Relaxed structures from a DFT study of the gas-phase protolysis RuCp2 + N2H4 → Ru(NH2NH)Cp + CpH

They can include metastable forms and fragments. Learned potentials proposed many of the starting structures.

A free molecule (5 C, 8 H, 2 N and 1 Ru atoms, singlet), relaxed in ωB97X-D3(BJ):
16
pbc="F F F"
Ru 0.161 0.313 0.156
C -0.647 -0.252 -1.716
H -0.583 0.351 -2.621
C -1.686 -0.201 -0.738
H -2.56 0.45 -0.76
C -1.378 -1.168 0.287
H -1.978 -1.373 1.173
C -0.166 -1.825 -0.075
H 0.343 -2.593 0.507
C 0.306 -1.247 -1.291
H 1.218 -1.526 -1.818
N 0.766 2.031 0.645
H 0.901 3.034 0.662
N 1.516 1.282 1.584
H 2.52 1.295 1.451
H 1.266 1.427 2.556

The products' complex (10 C, 14 H, 2 N and 1 Ru atoms, singlet), relaxed in ωB97X-D3(BJ):
27
pbc="F F F"
Ru 0.39 -0.188 0.411
C -1.931 -0.358 -1.744
H -3.027 -0.371 -1.899
C -1.606 0.033 -0.309
H -2.316 -0.25 0.474
C -0.953 1.31 -0.324
H -1.092 2.083 0.438
C -0.79 1.699 -1.747
H -0.295 2.619 -2.076
C -1.304 0.753 -2.556
H -1.286 0.771 -3.65
C -0.209 0.201 2.426
H -1.181 0.63 2.674
C 1.008 0.94 2.224
H 1.124 2.021 2.281
C 2.042 -0.004 1.97
H 3.084 0.235 1.755
C 1.48 -1.31 2.005
H 2.026 -2.24 1.843
C 0.08 -1.198 2.303
H -0.618 -2.019 2.458
N 1.393 -0.276 -1.372
H 0.991 0.232 -2.157
H 2.405 -0.312 -1.401
N 0.71 -1.49 -1.148
H -1.543 -1.349 -2.026
H 1.417 -2.163 -0.853
